Crystal record: Sn4FeAl2O (P-3m1)

This crystal was built from Ti4FeAl2O (P-3m1; itself a constructed crystal) by replacing Ti by Sn.

How was it computed?
PBEsol: plane-wave DFT (VASP), gave the structure
HSE06: hybrid DFT (VASP), at the PBEsol geometry
SevenNet-l3i5: machine-learned potential, relaxed for itself
r2SCAN: meta-GGA DFT (VASP), relaxed for itself

Computing times, on virtual CPUs of a shared Intel Xeon server
Method | k-points | One run
PBEsol (VASP) | 15×15×3 | not given
r2SCAN (VASP) | 15×15×3 | not given
HSE06 (VASP) | 12×12×2 | not given
SevenNet-l3i5 | n/a | under 1 s on 1 CPU
PBEsol+DMFT (w2dynamics) | 14×14×2 | 7.2 min on 8 CPUs
One run is the wall time to compute the 8-atom cell from scratch, at fixed geometry with those k-points, plus any analysis of its bands, orbitals and charges, which differs between methods. HSE06 (VASP) takes its exact exchange from every second k-point along each axis. DMFT's k-points and times are for primitive cells, which can have fewer atoms, and one run covers its bands and all the iterations of its loop.

A machine-learned potential finds that this structure, once disturbed, distorts and gains at least 131 meV per atom. HSE06 tends to make a metal's bands too wide and its moments too large, so a GGA is often nearer to measurement. The density of states is a broadened average over interpolated bands, and can be 20% or more from the value at the Fermi level itself. The spins were started parallel, and another order may lie lower.

Where are the atoms?
data_Sn4FeAl2O
_symmetry_space_group_name_H-M 'P-3m1'
_symmetry_Int_Tables_number 164
_cell_length_a 3.178
_cell_length_b 3.178
_cell_length_c 17.242
_cell_angle_alpha 90
_cell_angle_beta 90
_cell_angle_gamma 120
loop_
_atom_site_label
_atom_site_fract_x
_atom_site_fract_y
_atom_site_fract_z
O1 0 0 0.5
Al1 0.6667 0.3333 0.2526
Sn1 0.3333 0.6667 0.1109
Sn2 0.3333 0.6667 0.4042
Fe1 0 0 0

What does the calculation predict?
Method | Formation energy (eV/atom) | Spin moment per atom (μB) | Volume per atom (Å³) | Density of states at E_F (states/eV per atom)
PBEsol | −0.048 | 0.24 | 18.86 | 0.62
HSE06 | n/a | 0.30 | n/a | 0.35
SevenNet-l3i5 | n/a | n/a | 19.34 | n/a
r2SCAN | 0.121 | 0.29 | 19.35 | 0.45

It has no band gap in PBEsol. It has none in HSE06 either. Dynamical mean-field theory (PBEsol+DMFT in w2dynamics; U = 7.2 eV and J = 0.82 eV on Fe d; a static U of 8 eV on O p) describes the paramagnet at 600 K. Such results depend on U and J, and some true Mott insulators stay metals. The paramagnet is a metal whose quasiparticles are damped, so its mass enhancement is rough. It has a mass enhancement of 1.9 and unscreened d moments of up to 1.3 μB.

What is known of its stability?
At 0 K, SevenNet-l3i5 finds it unstable, with imaginary vibration at the zone centre (down to 312i cm⁻¹).